Computed properties of Y2Ag2Te (P-6m2)

This crystal was derived from Y2Cu2Te (P-6m2; itself a constructed crystal) by replacing Cu by Ag.

We optimised the atoms and lattice with plane-wave PBEsol in our DFT code, keeping the symmetry. For comparison we relaxed it with the hybrid HSE06 (our DFT code), the machine-learned potential MACE-MPA-0 and r2SCAN (our DFT code).

Computing times, on virtual CPUs of a shared AMD EPYC server
Method | k-points | One run
PBEsol (our DFT code) | 10×10×5 | 28 s on 1 CPU
r2SCAN+SOC (VASP) | 10×10×5 | not given
MN15-L (VASP) | 10×10×5 | not given
r2SCAN (our DFT code) | 10×10×5 | 35 s on 1 CPU
HSE06 (our DFT code) | 8×8×4 | 44 s on 4 CPUs
HSEsol (our DFT code) | 8×8×4 | 53 s on 4 CPUs
MACE-MPA-0 | n/a | under 1 s on 1 CPU
One run is the wall time to compute the 5-atom cell from scratch, at fixed geometry with those k-points, plus any analysis of its bands, orbitals and charges, which differs between methods.

HSE06 tends to make a metal's bands too wide and its moments too large, so a GGA is often nearer to measurement. The density of states is a broadened average over interpolated bands, and can be 20% or more from the value at the Fermi level itself.

The crystal is hexagonal (P-6m2). Its primitive cell in fractional coordinates:
a, b, c = 4.491, 4.491, 7.309 Å; α, β, γ = 90°, 90°, 120°
Ag 0.3333 0.6667 0
Ag 0.6667 0.3333 0
Y 0 0 0.2434
Y 0 0 0.7566
Te 0.3333 0.6667 0.5

At 0 K, PBEsol finds no imaginary vibration at the zone centre, though HSE06 finds almost no stiffness against one strain.

Property | PBEsol | HSE06 | MACE-MPA-0 | r2SCAN
Formation energy (eV/atom) | −0.631 | −0.679 | −0.665 | −0.701
Volume per atom (Å³) | 25.54 | 26.66 | 26.93 | 26.56
Bulk modulus (GPa) | 70 | n/a | 59 | 65
Density of states at E_F (states/eV per atom) | 0.98 | 0.81 | n/a | 0.92
Shear modulus (GPa) | 12 | n/a | 23 | 8
Debye temperature from elasticity (K) | 151 | n/a | 210 | 126
Highest phonon at Γ (cm⁻¹) | 214 | 208 | 186 | 212

It has no band gap in PBEsol, and the states at the Fermi level are mainly Y d. It has none in HSE06 or HSEsol either.